Relaxed point defects in Ca2Te3O8 (C2/c)

Each is one defect in a periodic cell, named by the atoms that it adds and removes. Nearby atoms may have rearranged, and its site needn't be the most stable one. Unless it was free, the lattice is the bulk crystal's, which may come from another functional.

Ca in place of one O atom (Ca13O47Te18, charge +2), loosely relaxed in r2SCAN:
78
Lattice="6.7583 -8.6614 0.109 6.7583 8.6614 0.109 -1.5407 0 12.339" pbc="T T T"
O 10.198 -2.829 0.479
O 3.43 0.144 0.459
O 10.238 2.932 0.539
Te 1.75 0.957 0.713
Te 8.644 -1.837 0.887
Te 8.634 3.86 0.961
O 1.324 -0.624 1.736
Ca 3.422 -1.787 1.846
O 5.657 -2.161 1.92
O 5.622 3.27 1.93
Ca 3.442 3.968 1.877
O 8.122 -3.364 2.002
Ca 10.177 1.045 1.997
O 8.2 2.325 2.091
O 12.465 0.617 2.168
O 1.867 2.022 2.326
O 9.217 -0.925 2.405
O 9.226 4.845 2.418
Ca 6.344 -6.328 3.203
Te 6.415 -3.253 3.187
Te 6.393 2.162 3.204
Te 6.466 7.95 3.281
O 3.555 -0.95 3.989
O 3.54 4.83 3.989
O 10.83 2.118 4.145
O 4.571 2.309 4.336
O 4.677 -3.387 4.404
Ca 2.661 1.042 4.4
O 7.14 -2.155 4.467
Ca 9.387 -1.772 4.53
O 7.129 3.299 4.476
Ca 9.311 3.976 4.524
O 11.462 -0.493 4.62
Te 4.151 -1.875 5.497
Te 4.105 3.847 5.456
Te 10.95 1.038 5.73
O 2.501 2.904 5.843
O 2.573 -2.827 5.917
O 9.325 0.127 5.948
O 2.575 -0.113 6.493
O 9.394 -3.038 6.649
O 9.424 2.717 6.599
Te 1.012 -1.054 7.018
Te 7.759 -3.882 7.118
Te 7.765 1.87 7.097
Ca 2.711 -4.034 8.051
O 4.878 -3.339 8.088
O 0.591 0.508 8.074
Ca 2.664 1.758 8.064
O 4.853 2.38 8.123
O 7.378 -2.339 8.204
Ca 9.43 -1.131 8.158
O 11.588 -0.431 8.186
O 7.385 3.423 8.166
O 1.637 -2.018 8.464
O 8.376 0.88 8.543
O 8.336 -4.905 8.552
Te 5.586 -7.987 9.371
Te 5.59 -2.19 9.367
Te 5.582 3.536 9.379
O 2.858 -4.924 10.176
O 2.761 0.889 10.202
O 9.601 -2.034 10.273
O 3.811 -2.359 10.515
O -0.433 -0.488 10.512
O 6.322 -3.336 10.633
Ca 1.745 -1.136 10.589
O 10.587 0.507 10.646
O 6.345 2.404 10.632
O 3.801 3.406 10.564
Ca 8.49 -4.028 10.691
Ca 8.515 1.747 10.686
Te 3.431 -3.903 11.611
Te 10.2 -1.056 11.726
Te 3.394 1.859 11.654
O 1.812 -3.033 12.083
O 8.595 -0.149 12.216
O 1.777 2.749 12.162

Ca in place of one O atom (Ca13O47Te18, charge +4), loosely relaxed in r2SCAN:
78
Lattice="6.7583 -8.6614 0.109 6.7583 8.6614 0.109 -1.5407 0 12.339" pbc="T T T"
O 10.243 -2.672 0.418
O 3.431 0.161 0.384
O 10.149 3.043 0.464
Te 8.616 -1.71 0.848
Te 1.806 1.043 0.891
Te 8.495 3.958 0.915
O 5.513 -2.737 1.74
Ca 3.451 -1.79 1.81
Ca 3.519 4.071 1.81
O 5.676 3.45 1.889
O 8.185 -3.283 1.983
Ca 10.236 1.197 1.991
O 8.147 2.385 1.985
O 12.466 0.638 2.119
O 1.532 -0.373 2.189
O 2.372 2.166 2.248
O 9.214 -0.827 2.362
O 9.073 4.95 2.383
Te 6.484 -3.664 2.977
Te 6.385 2.29 3.152
Te 6.3 8.151 3.328
O 4.021 -0.932 3.975
O 3.325 4.859 3.992
O 10.064 2.024 4.101
O 6.771 -2.208 4.239
Ca 2.659 0.963 4.173
O 4.531 2.374 4.256
O 4.66 -3.663 4.369
Ca 9.216 -1.718 4.495
O 11.304 -0.394 4.481
O 0.326 0.642 4.491
O 7.042 3.443 4.451
Ca 9.186 4.09 4.494
Te 4.835 -2.004 5.229
Te 3.962 3.817 5.385
Te 10.7 1.157 5.596
O 2.436 2.755 5.829
O 2.799 -2.606 5.968
O 9.309 0.009 6.113
Ca 7.062 -6.971 6.596
O 9.235 -3.03 6.727
Te 1.33 -1.605 6.731
O 9.382 2.694 6.686
O 2.053 0.119 6.783
Te 7.552 -3.75 7.226
Te 7.628 1.952 7.161
O 5.677 -8.001 8.136
Ca 3.021 1.834 8.149
O 5.203 2.294 8.071
Ca 2.941 -4.186 8.214
O 7.952 -5.222 8.344
O 5.167 -3.562 8.273
Ca 9.4 -1.058 8.255
O 7.481 3.513 8.28
O 1.681 -2.186 8.431
O 7.506 -2.442 8.593
O 8.137 0.837 8.558
Te 5.623 3.599 9.362
Te 5.521 -2.281 9.613
Te 5.514 -7.627 9.951
O 2.661 0.739 10.097
O 2.964 -5.18 10.233
O 3.683 3.204 10.168
O 9.739 -2.21 10.265
O 10.488 0.325 10.39
Ca 8.415 -4.086 10.525
O 3.737 -2.608 10.471
Ca 1.69 -1.267 10.557
O -0.423 -0.42 10.61
Ca 8.376 1.697 10.675
O 6.317 2.6 10.744
O 6.338 -3.258 10.962
Te 3.277 1.784 11.521
Te 3.314 -4.129 11.738
Te 10.1 -1.222 11.776
O 1.747 -3.084 12.034
O 1.749 2.797 11.962
O 8.544 -0.169 12.107

Ca in place of one O atom (Ca13O47Te18, charge -2), loosely relaxed in r2SCAN:
78
Lattice="6.7583 -8.6614 0.109 6.7583 8.6614 0.109 -1.5407 0 12.339" pbc="T T T"
O 3.261 0.078 0.344
O 10.143 -2.854 0.468
O 10.292 2.995 0.52
Te 1.637 0.979 0.778
Te 8.693 3.932 0.858
Te 8.596 -1.881 0.971
O 5.518 3.234 1.693
Ca 3.342 3.956 1.824
Ca 3.432 -1.723 1.916
O 1.254 -0.589 1.879
O 8.13 2.377 1.903
O 8.097 -3.395 2.042
O 5.633 -2.22 2.013
Ca 10.217 1.142 2.003
O 12.481 0.776 2.237
O 2.225 1.974 2.245
O 9.213 -0.89 2.429
O 9.197 4.896 2.376
Te 6.4 2.291 3.026
Te 6.284 8.054 3.227
Te 6.215 -3.391 3.341
O 3.623 5.023 3.899
O 3.547 -0.713 3.957
O 10.098 2.162 4.101
O 4.564 2.45 4.202
O 6.985 3.621 4.169
O 4.523 -3.2 4.405
Ca 2.528 1.24 4.404
O 7.133 -2.309 4.538
O 11.312 -0.292 4.476
O 0.454 0.234 4.513
Ca 9.286 -1.658 4.588
Ca 9.168 4.246 4.588
Te 4.26 3.994 5.302
Te 4.03 -1.479 5.6
Te 10.832 1.276 5.565
O 2.661 3.135 5.877
O 2.514 -2.553 5.966
O 9.365 0.224 6.099
O 2.944 0.084 6.471
O 9.485 -2.842 6.693
Ca 0.798 -0.74 6.664
O 9.364 2.85 6.772
Te 7.953 -3.839 7.139
Te 7.806 1.862 7.347
Te 6.217 5.416 7.323
O 12.142 0.022 7.836
O 4.788 -3.113 8.046
Ca 3.007 1.781 8.042
Ca 2.615 -3.874 8.08
O 7.466 -2.405 8.339
Ca 10.024 -0.969 8.291
O 0.872 -2.344 8.426
O 8.57 -4.905 8.541
O 5.195 2.145 8.46
O 8.409 0.641 8.594
O 7.68 3.113 8.813
Te 6.293 -7.555 9.073
Te 5.675 -2.142 9.35
Te 5.736 3.345 9.782
O 2.709 0.771 10.11
O 3.043 -4.815 10.208
O 9.772 -2.175 10.295
Ca 1.55 -1.237 10.419
O 10.468 0.397 10.426
O 3.798 -2.198 10.485
O -0.329 -0.081 10.469
O 6.236 -3.409 10.601
O 3.807 3.22 10.615
Ca 8.5 -4.022 10.674
Ca 8.67 1.799 10.67
O 6.404 2.194 11.098
Te 3.543 -3.738 11.62
Te 10.227 -0.97 11.657
Te 3.217 1.676 11.663
O 1.653 2.702 12.011
O 1.838 -2.98 12.059
O 8.588 -0.163 12.229

Ca in place of one O atom (Ca13O47Te18, charge -4), loosely relaxed in r2SCAN:
78
Lattice="6.7583 -8.6614 0.109 6.7583 8.6614 0.109 -1.5407 0 12.339" pbc="T T T"
O 3.36 0.155 0.445
O 10.201 -2.809 0.522
O 10.17 2.977 0.532
Te 1.699 0.988 0.801
Te 8.538 3.851 0.855
Te 8.603 -1.896 0.96
O 7.983 2.174 1.691
O 1.263 -0.59 1.84
O 5.598 -2.258 1.945
Ca 3.376 3.989 1.874
O 8.114 -3.407 2.013
Ca 3.361 -1.814 1.985
Ca 10.161 1.126 1.998
O 5.641 3.468 1.959
O 12.428 0.748 2.205
O 2.215 2.015 2.276
O 9.177 -0.904 2.447
O 8.991 4.768 2.419
Te 6.297 2.019 2.951
Te 6.236 7.994 3.166
Te 6.149 -3.421 3.303
O 3.455 -0.656 3.944
O 3.408 4.82 4.01
O 10.333 2.115 4.104
O 4.444 -3.215 4.243
O 4.579 2.351 4.291
O 7.399 2.583 4.301
O 11.258 -0.44 4.429
O 7.042 -2.31 4.49
O 0.351 0.166 4.478
Ca 2.33 1.297 4.452
Ca 9.219 -1.792 4.57
Ca 9.223 4.1 4.594
Te 4.217 3.902 5.437
Te 3.957 -1.393 5.587
Te 10.911 1.111 5.553
Te 6.469 5.296 5.556
O 2.545 -2.585 5.948
O 1.791 2.988 6.002
O 9.356 0.157 6.069
O 2.905 0.066 6.436
O 9.401 -3.001 6.684
O 9.464 2.836 6.728
Ca 0.768 -0.994 6.945
Te 7.887 -4.099 7.111
Te 7.896 1.889 7.232
O 12.028 -0.29 7.986
Ca 2.834 1.75 7.991
Ca 2.688 -3.718 8.146
O 4.908 -3.039 8.217
Ca 9.748 -1.098 8.214
O 5.021 2.345 8.27
O 7.605 -2.343 8.529
O 7.587 3.29 8.543
O 8.567 -4.922 8.648
O 8.512 0.801 8.608
O 1.464 -2.038 8.659
Te 6.186 -7.687 9.067
Te 5.888 -2.075 9.455
Te 5.71 3.548 9.501
O 2.813 0.961 10.143
O 2.98 -4.676 10.259
O 9.911 -1.944 10.343
O -0.29 -0.063 10.545
Ca 1.738 -1.113 10.57
O 3.914 3.467 10.632
Ca 8.617 -3.835 10.669
O 6.376 -3.345 10.747
O 10.56 0.728 10.722
Ca 8.668 1.958 10.656
O 3.935 -2.091 10.798
O 6.404 2.445 10.83
Te 3.351 1.904 11.647
Te 3.525 -3.677 11.732
Te 10.295 -0.77 11.756
O 1.781 2.861 12.046
O 1.819 -2.946 12.192
O 8.563 -0.108 12.232

Ca in place of one O atom (Ca13O47Te18, charge +3, atomic moments summing to 0.6 μB), loosely relaxed in r2SCAN:
78
Lattice="6.7583 -8.6614 0.109 6.7583 8.6614 0.109 -1.5407 0 12.339" pbc="T T T"
O 10.285 -2.654 0.379
O 3.448 0.141 0.418
O 10.155 3.024 0.458
Te 8.579 -1.809 0.856
Te 1.848 1.044 0.927
Te 8.516 3.944 0.919
O 5.658 -2.572 1.703
Ca 3.555 4.056 1.805
O 8.232 -3.427 1.851
Ca 3.497 -1.802 1.891
Ca 10.204 1.141 1.978
O 8.144 2.346 1.953
O 5.702 3.439 1.951
O 12.433 0.565 2.057
O 1.518 -0.38 2.2
O 2.47 2.129 2.29
O 9.199 -0.911 2.358
O 9.093 4.92 2.391
Te 6.438 -3.725 2.919
Te 6.433 2.255 3.178
Te 6.308 8.172 3.323
O 3.908 -0.882 4.011
O 3.428 4.806 4
O 10.093 2.076 4.081
O 4.757 -3.457 4.177
O 7.066 -2.475 4.221
Ca 2.625 0.954 4.252
O 0.259 0.771 4.425
O 4.595 2.299 4.352
Ca 9.296 -1.78 4.501
O 11.292 -0.372 4.452
O 7.126 3.389 4.469
Ca 9.24 4.198 4.544
Te 5.101 -1.771 5.136
Te 4.022 3.776 5.421
Te 10.699 1.179 5.572
O 2.459 2.757 5.86
O 2.283 -2.769 6.06
O 9.305 0.024 6.087
Ca 7.027 -6.965 6.591
O 9.258 -3.023 6.739
O 9.413 2.68 6.677
O 1.931 0.076 6.78
Te 1.056 -1.616 6.863
Te 7.661 1.93 7.101
Te 7.58 -3.756 7.215
O 5.142 2.276 8.02
Ca 2.848 -4.074 8.136
Ca 2.982 1.758 8.125
O 5.679 -7.965 8.161
O 7.444 3.496 8.204
O 7.964 -5.227 8.346
O 5.101 -3.57 8.335
Ca 9.398 -1.044 8.255
O 8.139 0.844 8.533
O 7.5 -2.454 8.582
O 1.524 -2.142 8.574
Te 5.614 3.577 9.291
Te 5.513 -2.291 9.635
Te 5.487 -7.573 9.969
O 2.677 0.738 10.119
O 2.886 -5.075 10.197
O 9.722 -2.184 10.248
O 3.684 3.208 10.158
O 10.483 0.351 10.349
Ca 8.431 -4.084 10.508
O 3.75 -2.53 10.567
Ca 1.669 -1.239 10.644
O -0.423 -0.331 10.668
Ca 8.394 1.719 10.651
O 6.311 2.581 10.675
O 6.343 -3.297 10.96
Te 3.314 1.803 11.512
Te 3.303 -4.103 11.734
Te 10.071 -1.218 11.787
O 1.789 2.809 11.977
O 1.735 -3.084 12.09
O 8.557 -0.125 12.098

Ca in place of one O atom (Ca13O47Te18, charge +1, atomic moments summing to 0.5 μB), loosely relaxed in r2SCAN:
78
Lattice="6.7583 -8.6614 0.109 6.7583 8.6614 0.109 -1.5407 0 12.339" pbc="T T T"
O 10.173 -2.832 0.49
O 3.43 0.168 0.455
O 10.236 2.927 0.538
Te 1.71 0.912 0.697
Te 8.611 -1.851 0.901
Te 8.638 3.854 0.967
O 1.283 -0.73 1.58
Ca 3.422 -1.776 1.848
O 5.661 -2.159 1.942
O 5.594 3.259 1.925
Ca 3.405 3.943 1.881
O 8.1 -3.385 2.007
Ca 10.191 1.037 2.014
O 12.485 0.589 2.123
O 8.191 2.32 2.088
O 1.86 1.939 2.335
O 9.172 -0.92 2.408
O 9.243 4.839 2.418
Te 6.386 -3.283 3.206
Te 6.373 2.167 3.206
Te 6.426 7.798 3.167
Ca 6.353 -6.416 3.263
O 3.519 -0.9 3.979
O 3.526 4.832 3.989
O 10.846 2.101 4.131
O 4.548 2.306 4.339
O 4.639 -3.347 4.389
Ca 2.579 1.071 4.448
O 7.144 -2.205 4.487
Ca 9.381 -1.747 4.546
O 7.104 3.329 4.452
Ca 9.323 3.954 4.536
O 11.476 -0.581 4.552
Te 4.104 -1.836 5.486
Te 4.129 3.864 5.45
Te 11.172 1.003 5.69
O 2.538 -2.798 5.894
O 2.527 2.944 5.887
O 9.441 0.141 5.953
O 2.555 -0.094 6.521
O 9.37 2.861 6.624
O 9.428 -3.028 6.661
Te 0.95 -0.985 7.024
Te 7.79 -3.881 7.102
Te 7.841 1.863 7.091
Ca 2.67 -3.992 8.046
O 4.858 -3.31 8.059
Ca 9.485 -1.116 8.137
Ca 2.669 1.78 8.084
O 4.843 2.383 8.12
O 7.388 -2.326 8.179
O 0.609 0.543 8.158
O 7.367 3.382 8.216
O 11.682 -0.523 8.256
O 1.563 -2.001 8.449
O 8.475 0.899 8.55
O 8.329 -4.892 8.559
Te 5.608 -2.183 9.333
Te 5.591 -7.985 9.404
Te 5.605 3.515 9.377
O 2.862 -4.907 10.172
O 2.773 0.891 10.21
O 9.588 -2.024 10.276
O 3.815 -2.338 10.493
O 6.317 -3.342 10.599
Ca 1.751 -1.12 10.573
O -0.411 -0.43 10.589
O 6.34 2.375 10.647
O 3.805 3.404 10.557
Ca 8.496 -4.023 10.693
O 10.586 0.503 10.671
Ca 8.523 1.759 10.685
Te 3.444 -3.877 11.597
Te 10.176 -1.059 11.742
Te 3.387 1.873 11.666
O 1.824 -3.016 12.076
O 1.784 2.787 12.144
O 8.574 -0.149 12.225

Ca in place of one O atom (Ca13O47Te18, charge -3, atomic moments summing to 0.6 μB), loosely relaxed in r2SCAN:
78
Lattice="6.7583 -8.6614 0.109 6.7583 8.6614 0.109 -1.5407 0 12.339" pbc="T T T"
O 3.411 0.192 0.424
O 10.227 -2.726 0.479
O 10.179 2.984 0.529
Te 1.753 1.029 0.819
Te 8.573 -1.902 0.939
Te 8.551 3.864 0.878
O 8.003 2.197 1.734
O 1.31 -0.543 1.843
O 5.614 -2.277 1.927
Ca 3.427 4.029 1.874
O 8.132 -3.421 1.973
Ca 3.383 -1.8 1.998
Ca 10.18 1.15 2.017
O 5.672 3.516 2.05
O 12.46 0.784 2.089
O 2.3 2.041 2.283
O 9.168 -0.891 2.396
O 9.037 4.786 2.426
Te 6.319 2.052 3.012
Te 6.242 8.062 3.118
Te 6.162 -3.396 3.323
O 3.439 -0.663 3.969
O 3.344 4.78 4.033
O 10.381 2.215 4.099
O 4.471 -3.151 4.285
O 11.21 -0.336 4.305
O 0.305 0.288 4.428
O 4.598 2.353 4.375
O 7.43 2.607 4.363
O 7.069 -2.252 4.46
Ca 9.249 -1.777 4.545
Ca 2.349 1.305 4.453
Ca 9.214 4.153 4.62
Te 6.42 5.477 5.356
Te 10.896 1.155 5.525
Te 4.204 3.925 5.462
Te 3.968 -1.397 5.604
O 2.571 -2.594 6.001
O 9.359 0.16 6.041
O 1.946 3.008 6.008
O 2.856 0.062 6.459
O 9.376 -2.978 6.696
O 9.479 2.811 6.709
Ca 0.795 -1.045 6.944
Te 7.876 -4.095 7.103
Te 7.891 1.878 7.2
Ca 2.924 1.788 7.971
Ca 2.654 -3.72 8.158
O 4.886 -3.146 8.221
Ca 9.621 -1.135 8.183
O 11.924 -0.339 8.168
O 5.097 2.268 8.269
O 7.574 3.342 8.441
O 7.558 -2.426 8.492
O 8.482 -4.979 8.64
O 8.512 0.831 8.611
O 1.432 -2.011 8.696
Te 5.87 -7.878 9.41
Te 5.83 -2.151 9.456
Te 5.731 3.549 9.453
O 2.697 0.959 10.115
O 3.003 -4.732 10.261
O 9.846 -1.968 10.315
O 3.908 3.424 10.549
Ca 8.595 -3.883 10.647
Ca 1.772 -1.157 10.622
O 10.665 0.626 10.625
O -0.389 -0.328 10.726
Ca 8.677 1.923 10.682
O 6.364 -3.392 10.759
O 3.948 -2.154 10.773
O 6.462 2.51 10.805
Te 3.337 1.885 11.598
Te 3.532 -3.734 11.745
Te 10.269 -0.869 11.759
O 1.815 2.891 12.055
O 1.845 -2.963 12.196
O 8.636 -0.008 12.16

Ca in place of one Te atom (Ca13O48Te17, charge -2), loosely relaxed in r2SCAN:
78
Lattice="6.7583 -8.6614 0.109 6.7583 8.6614 0.109 -1.5407 0 12.339" pbc="T T T"
O 3.701 0.1 0.225
O 10.161 -2.771 0.467
O 10.225 2.963 0.492
Ca 1.564 1.097 0.68
Te 8.55 -1.873 0.912
Te 8.631 3.879 0.974
Ca 3.482 -1.657 1.804
O 5.638 -2.392 1.942
O 1.402 -0.814 1.928
O 12.546 0.432 1.867
Ca 3.364 3.88 1.879
O 8.13 -3.396 2.012
Ca 10.329 1.066 2.015
O 5.624 3.334 1.984
O 8.199 2.334 2.059
O 9.101 -0.857 2.362
O 2.126 2.229 2.408
O 9.291 4.862 2.402
Te 6.516 7.841 2.985
Te 6.364 -3.54 3.204
Te 6.4 2.223 3.233
O 3.649 -0.831 3.976
O 3.646 4.874 3.993
O 10.435 2.071 4.091
Ca 2.431 1.177 4.245
O 11.25 -0.508 4.308
O 0.346 0.224 4.313
O 4.63 -3.384 4.429
O 4.645 2.303 4.44
O 7.134 -2.404 4.453
Ca 9.314 -1.794 4.477
O 7.143 3.4 4.463
Ca 9.332 4.023 4.541
Te 4.158 -1.803 5.463
Te 10.965 0.945 5.477
Te 4.195 3.878 5.458
O 2.555 -2.729 5.898
O 2.567 3.019 5.919
O 9.337 0.114 5.998
O 9.407 -2.957 6.649
O 2.621 -0.078 6.55
O 9.427 2.835 6.662
Te 1.006 -0.97 6.962
Te 7.817 -3.891 7.064
Te 7.8 1.979 7.137
Ca 2.654 -3.947 8.049
O 0.549 0.61 8.022
O 4.846 -3.34 8.088
O 7.352 -2.33 8.137
Ca 9.426 -1.074 8.121
Ca 2.709 1.792 8.067
O 4.896 2.39 8.128
O 7.4 3.484 8.226
O 11.659 -0.606 8.35
O 8.351 -4.869 8.548
O 1.547 -1.953 8.45
O 8.387 0.922 8.564
Te 5.568 -7.928 9.33
Te 5.623 -2.229 9.35
Te 5.439 3.537 9.503
O 2.836 0.799 10.099
O 2.902 -4.901 10.158
O 9.504 -1.984 10.242
O 3.841 -2.347 10.534
O 3.768 3.351 10.498
O 6.355 -3.4 10.589
Ca 1.727 -1.123 10.585
O -0.337 -0.111 10.646
Ca 8.553 -4.07 10.707
O 10.576 0.55 10.658
Ca 8.495 1.811 10.679
O 6.35 2.442 10.696
Te 3.424 -3.89 11.626
Te 10.118 -1.025 11.711
Te 3.195 1.576 11.769
O 1.796 -3.019 12.041
O 1.678 2.705 12.002
O 8.546 -0.087 12.179

Ca in place of one Te atom (Ca13O48Te17, charge -1, atomic moments summing to 0.8 μB), loosely relaxed in r2SCAN:
78
Lattice="6.7583 -8.6614 0.109 6.7583 8.6614 0.109 -1.5407 0 12.339" pbc="T T T"
O 3.658 0.125 0.261
O 10.163 -2.762 0.468
Ca 1.498 0.984 0.485
O 10.227 2.963 0.495
Te 8.543 -1.867 0.913
Te 8.637 3.887 0.961
Ca 3.483 -1.672 1.806
O 12.579 0.502 1.83
Ca 3.462 4.028 1.83
O 1.413 -0.765 1.906
O 5.61 3.299 1.944
O 8.142 -3.412 2.009
O 5.65 -2.389 1.963
Ca 10.323 1.075 2.013
O 8.188 2.339 2.047
O 9.105 -0.865 2.366
O 2.121 2.216 2.367
O 9.277 4.869 2.4
Te 6.529 7.927 2.976
Te 6.37 -3.54 3.221
Te 6.41 2.208 3.202
O 3.66 -0.866 3.996
O 3.624 4.868 3.975
O 10.402 2.086 4.088
O 0.373 0.371 4.249
O 11.279 -0.464 4.295
O 4.64 -3.414 4.439
Ca 2.506 1.08 4.386
O 4.605 2.293 4.372
O 7.102 3.406 4.438
O 7.143 -2.406 4.468
Ca 9.324 -1.775 4.489
Ca 9.295 4.032 4.539
Te 4.179 3.856 5.429
Te 4.18 -1.845 5.483
Te 10.95 0.978 5.478
O 2.56 -2.737 5.91
O 2.56 2.985 5.892
O 9.347 0.107 5.998
O 9.421 -2.984 6.64
O 2.613 -0.077 6.555
O 9.403 2.829 6.659
Te 1.002 -0.977 6.984
Te 7.812 -3.889 7.067
Te 7.785 1.967 7.157
O 0.551 0.599 8.04
Ca 2.655 -3.963 8.059
O 4.845 -3.327 8.078
O 7.361 -2.329 8.135
Ca 9.439 -1.088 8.119
Ca 2.698 1.79 8.081
O 4.875 2.382 8.144
O 7.385 3.469 8.252
O 11.681 -0.64 8.364
O 8.358 -4.87 8.545
O 1.546 -1.962 8.459
O 8.402 0.913 8.569
Te 5.56 -7.936 9.321
Te 5.625 -2.229 9.351
Te 5.436 3.508 9.523
O 2.799 0.829 10.131
O 2.908 -4.909 10.164
O 9.501 -1.993 10.243
O 3.841 -2.349 10.53
O 3.758 3.342 10.55
O 6.348 -3.41 10.585
Ca 1.746 -1.124 10.591
Ca 8.542 -4.072 10.702
O -0.327 -0.086 10.656
O 10.583 0.542 10.66
Ca 8.493 1.804 10.684
O 6.345 2.422 10.718
Te 3.434 -3.894 11.624
Te 10.11 -1.032 11.708
Te 3.207 1.599 11.79
O 1.806 -3.021 12.046
O 1.686 2.728 12.097
O 8.541 -0.097 12.184

Te in place of one O atom (Ca12O47Te19, charge +2), loosely relaxed in r2SCAN:
78
Lattice="6.7583 -8.6614 0.109 6.7583 8.6614 0.109 -1.5407 0 12.339" pbc="T T T"
O 3.389 0.122 0.417
O 10.103 -2.777 0.499
Te 1.703 0.903 0.465
O 10.224 2.962 0.474
Te 8.486 -1.831 0.924
Te 8.656 3.936 0.887
O 1.148 -0.627 1.512
Ca 3.438 -1.738 1.87
O 11.864 -0.436 1.877
Ca 10.133 1.085 1.937
O 5.587 3.354 1.897
Ca 3.396 3.983 1.885
O 8.099 -3.38 2.045
O 5.688 -2.066 2.05
O 8.167 2.405 2.005
O 8.955 -0.819 2.406
O 1.928 1.926 2.45
O 9.226 4.898 2.371
Te 6.4 2.241 3.145
Te 6.349 7.92 3.091
Te 6.35 -3.318 3.244
Te 6.798 -6.607 3.258
O 3.35 -0.918 4.018
O 3.636 4.903 3.975
O 10.71 2.022 4.08
O 4.627 2.386 4.345
O 4.581 -3.327 4.414
O 7.136 3.373 4.419
Ca 9.36 -1.752 4.484
Ca 9.311 4.001 4.479
O 7.164 -2.321 4.571
Ca 2.732 1.154 4.566
O 11.593 -0.513 4.667
Te 4.02 -1.844 5.51
Te 4.238 3.954 5.457
Te 10.96 1.063 5.675
O 2.472 -2.82 5.935
O 2.658 3.016 5.939
O 9.378 0.094 5.958
O 9.49 -3.006 6.627
O 2.434 -0.042 6.598
O 9.466 2.715 6.558
Te 7.858 -3.906 7.035
Te 7.853 1.824 7.098
Te 0.866 -0.942 7.184
O 4.82 -3.232 7.941
Ca 2.687 -3.994 8.037
O 7.396 -2.347 8.091
Ca 2.71 1.808 8.121
O 4.886 2.435 8.092
Ca 9.515 -1.183 8.168
O 7.445 3.376 8.164
O 0.594 0.549 8.376
O 8.376 -4.878 8.532
O 1.517 -2.03 8.526
O 8.549 0.884 8.54
O 11.76 -0.673 8.612
Te 5.642 -2.223 9.268
Te 5.654 3.555 9.349
Te 5.52 -7.946 9.606
O 2.915 -4.936 10.147
O 2.947 0.92 10.236
O 9.369 -2.009 10.259
O 6.26 -3.492 10.471
O 3.846 -2.355 10.451
Ca 1.894 -1.08 10.586
O 6.363 2.394 10.607
O 3.859 3.494 10.557
Ca 8.434 -4.058 10.665
Ca 8.546 1.733 10.695
O -0.229 -0.119 10.931
O 10.627 0.456 10.868
Te 3.484 -3.89 11.568
Te 3.507 1.963 11.669
Te 10.01 -1.216 11.817
O 1.866 -3.003 12.056
O 1.83 2.764 12.131
O 8.469 -0.168 12.196

Te in place of one O atom (Ca12O47Te19, charge +4), loosely relaxed in r2SCAN:
78
Lattice="6.7583 -8.6614 0.109 6.7583 8.6614 0.109 -1.5407 0 12.339" pbc="T T T"
O 3.376 0.121 0.411
O 10.191 -2.67 0.459
O 10.18 3.077 0.485
Te 8.546 -1.719 0.882
Te 1.829 1.089 0.927
Te 8.552 4.013 0.902
O 5.582 -2.63 1.724
Ca 3.552 4.081 1.833
Ca 3.501 -1.727 1.871
O 5.694 3.432 1.89
O 12.416 0.559 2.022
Ca 10.186 1.2 1.965
O 8.208 -3.294 2.058
O 8.201 2.488 2.051
O 1.461 -0.313 2.265
O 2.442 2.162 2.302
O 9.078 -0.782 2.387
O 9.074 5.054 2.357
Te 6.448 -3.663 2.963
Te 6.416 2.303 3.173
Te 6.269 8.147 3.265
O 3.551 4.909 3.986
O 4.017 -0.876 4.074
O 10.185 2.12 4.06
O 4.64 -3.601 4.247
O 6.798 -2.275 4.281
Ca 2.669 1.087 4.319
O 4.624 2.387 4.304
O 11.228 -0.358 4.364
O 0.205 0.817 4.439
Ca 9.205 4.127 4.422
Ca 9.205 -1.804 4.456
O 7.068 3.469 4.475
Te 4.861 -2.024 5.25
Te 4.19 3.914 5.418
Te 10.591 1.139 5.549
O 2.654 2.911 5.915
O 2.911 -2.745 6.013
O 9.221 -0.027 6.027
Te 6.435 -7.891 6.559
Te 1.322 -1.829 6.587
O 1.95 -0.009 6.559
O 9.448 2.566 6.627
O 9.437 -3.028 6.703
Te 7.815 -3.921 7.167
Te 7.637 1.884 7.182
Ca 2.914 1.798 8.034
O 5.16 2.243 8.1
Ca 2.974 -4.211 8.188
O 5.161 -3.632 8.165
Ca 9.481 -1.085 8.209
O 7.509 3.492 8.189
O 7.531 -2.455 8.403
O 1.587 -2.187 8.363
O 11.61 0.447 8.417
O 8.308 -5.073 8.538
O 8.216 0.833 8.595
Te 5.613 -2.327 9.421
Te 5.595 3.573 9.353
Te 5.359 -7.575 10.004
O 2.669 0.788 10.082
O 2.968 -5.173 10.216
O 3.745 -2.595 10.343
O 9.718 -2.01 10.325
O 3.751 3.271 10.278
Ca 1.689 -1.235 10.52
O -0.413 -0.329 10.508
Ca 8.487 -4.008 10.58
Ca 8.384 1.705 10.745
O 6.346 2.604 10.721
O 6.357 -3.279 10.829
O 10.489 0.574 10.965
Te 3.309 1.799 11.516
Te 3.369 -4.042 11.652
Te 10.039 -1.19 11.945
O 1.779 -3.044 12.007
O 1.776 2.791 12.001
O 8.434 -0.185 12.223
